Relaxed point defects in PdSe (P42/mbc)

Each is one defect in a periodic cell, named by the atoms that it adds and removes. Nearby atoms may have rearranged, and its site needn't be the most stable one. Unless it was free, the lattice is the bulk crystal's, which may come from another functional.

One Se vacancy (Pd48Se47), relaxed in r2SCAN:
95
Lattice="0 11.6877 -7.0566 11.6877 0 -7.0566 0 -11.6877 -7.0566" pbc="T T T"
Pd 10.042 -3.136 -17.612
Pd 10.168 0.499 -17.618
Se 7.933 4.513 -16.086
Pd 7.164 -1.336 -15.954
Se 9.655 -1.301 -16.012
Se 4.713 -1.125 -16.017
Pd 10.392 -7.161 -15.863
Se 10.613 -4.707 -15.851
Se 6.973 1.104 -15.89
Pd 4.533 1.32 -15.87
Pd 10.392 4.527 -15.885
Se 10.578 6.973 -15.848
Se 7.157 -3.786 -15.723
Se 10.403 2.069 -15.703
Pd 5.317 -4.281 -14.163
Pd 8.998 -4.19 -14.114
Pd 3.166 -1.662 -14.148
Pd 11.235 -1.518 -14.06
Pd 8.548 1.655 -14.12
Pd 6.394 4.309 -14.124
Pd 8.995 7.513 -14.085
Pd 11.143 10.168 -14.082
Se 10.381 -9.657 -12.505
Se 7.133 -3.792 -12.546
Se 1.316 -2.063 -12.518
Se 10.392 2.065 -12.523
Se 4.57 3.774 -12.538
Se 7.11 7.886 -12.486
Pd 4.531 1.31 -12.359
Pd 10.357 -7.196 -12.346
Se 10.554 -4.744 -12.333
Pd 7.174 -1.334 -12.333
Se 4.729 -1.135 -12.347
Se 6.978 1.113 -12.346
Pd 10.388 4.522 -12.346
Se 10.579 6.976 -12.327
Se 7.897 -7.171 -12.187
Se 3.802 -4.548 -12.174
Se 9.638 -1.295 -12.154
Se 7.931 4.527 -12.168
Se 2.074 1.269 -12.146
Se 9.543 10.389 -12.139
Pd 4.266 9.073 -10.838
Pd 7.459 -9.03 -10.623
Pd 4.346 -6.408 -10.61
Pd 7.38 -5.352 -10.601
Pd 10.052 -3.148 -10.57
Pd 10.173 0.528 -10.567
Pd 7.52 2.683 -10.572
Pd 1.675 3.133 -10.578
Pd 4.347 5.371 -10.632
Pd 7.364 6.324 -10.581
Pd 4.202 -2.696 -10.545
Pd 1.584 -0.548 -10.53
Se 3.803 7.251 -9.126
Se 2.078 -10.376 -8.979
Se 3.825 -4.573 -9.015
Se 9.636 -1.293 -8.995
Se 2.078 1.292 -8.969
Se 7.934 4.537 -8.988
Pd 1.345 7.204 -8.872
Se 1.15 -6.975 -8.843
Pd 1.381 -4.519 -8.764
Pd 7.184 -1.332 -8.821
Se 6.969 1.108 -8.802
Se 1.159 4.748 -8.84
Se 7.176 -3.787 -8.656
Se 4.739 -1.151 -8.675
Pd 4.529 1.3 -8.738
Se 4.565 3.791 -8.679
Se 4.572 -7.915 -8.64
Se 10.378 2.067 -8.605
Se 1.289 9.647 -8.622
Se 1.427 -2.062 -8.511
Pd 2.718 -7.499 -7.065
Pd 5.352 -4.304 -7.083
Pd 0.502 1.499 -7.054
Pd 2.729 4.177 -7.079
Pd 6.365 4.303 -7.073
Pd 0.514 -10.172 -7.034
Pd 8.523 1.594 -7.012
Pd 3.249 -1.599 -6.798
Pd 4.486 1.16 -5.503
Se 4.566 3.678 -5.495
Se 1.321 -2.083 -5.374
Se 1.122 -6.999 -5.302
Pd 1.314 -4.551 -5.289
Se 6.878 1.012 -5.289
Se 1.153 4.714 -5.308
Pd 1.344 7.167 -5.289
Se 3.781 -4.543 -5.204
Pd 7.026 -1.379 -5.074
Se 2.064 1.245 -5.149
Pd 1.691 3.131 -3.55
Pd 1.561 -0.512 -3.496
